Tetragonal Sr2Sc2Si2O from first principles

This crystal was modelled from Ca2Sc2Si2O (I4/mmm; itself a constructed crystal) by replacing Ca by Sr.

Structure relaxed by r2SCAN in the program VASP. Relaxed separately: PBEsol (VASP) and the machine-learned potential SevenNet-l3i5.

Computing times, on virtual CPUs of a shared Intel Xeon server
Method | k-points | One run
r2SCAN (VASP) | 9×9×9 | not given
r2SCAN (GPAW) | 9×9×9 | 52 min on 8 CPUs
PBEsol (VASP) | 9×9×9 | not given
LAK (VASP) | 9×9×9 | not given
r2SCAN-L (VASP) | 9×9×9 | not given
HSE06 (VASP) | 8×8×8 | not given
SevenNet-l3i5 | n/a | under 1 s on 1 CPU
One run is the wall time to compute the 7-atom cell from scratch, at fixed geometry with those k-points, plus any analysis of its bands, orbitals and charges, which differs between methods. HSE06 (VASP) takes its exact exchange from every second k-point along each axis.

The crystal is tetragonal (I4/mmm). Its primitive cell in POSCAR format:
Sr2Sc2Si2O
1.0
0 -4.3966 0
-4.3966 0 0
2.1983 -2.1983 -8.1498
O Si Sr Sc
1 2 2 2
Direct
0 0 0
0.3838 0.6162 0.2323
0.6162 0.3838 0.7677
0.1701 0.8299 0.6599
0.8299 0.1701 0.3401
0.5 0 0
0 0.5 0

Sr has 1 O at 2.77 and 5 Si at 3.23 to 3.48 Å; Sc has 2 O at 2.20 and 4 Si at 2.90 Å.

Formation energy (eV/atom): r2SCAN gives −1.477, PBEsol gives −1.385, SevenNet-l3i5 gives −1.285
Volume per atom (Å³): r2SCAN gives 22.51, PBEsol gives 21.80, SevenNet-l3i5 gives 22.41
Bulk modulus (GPa): PBEsol gives 63, SevenNet-l3i5 gives 56
Shear modulus (GPa): PBEsol gives 47, SevenNet-l3i5 gives 28
Debye temperature from elasticity (K): PBEsol gives 422, SevenNet-l3i5 gives 332
Highest TO phonon at Γ (cm⁻¹): r2SCAN gives 389, PBEsol gives 412, SevenNet-l3i5 gives 306

It has no band gap in r2SCAN. It has none in HSE06 either.

At 0 K, r2SCAN finds no imaginary vibration at the zone centre, though SevenNet-l3i5 finds it unstable, with imaginary vibration in a supercell of 28 atoms (down to 72i cm⁻¹).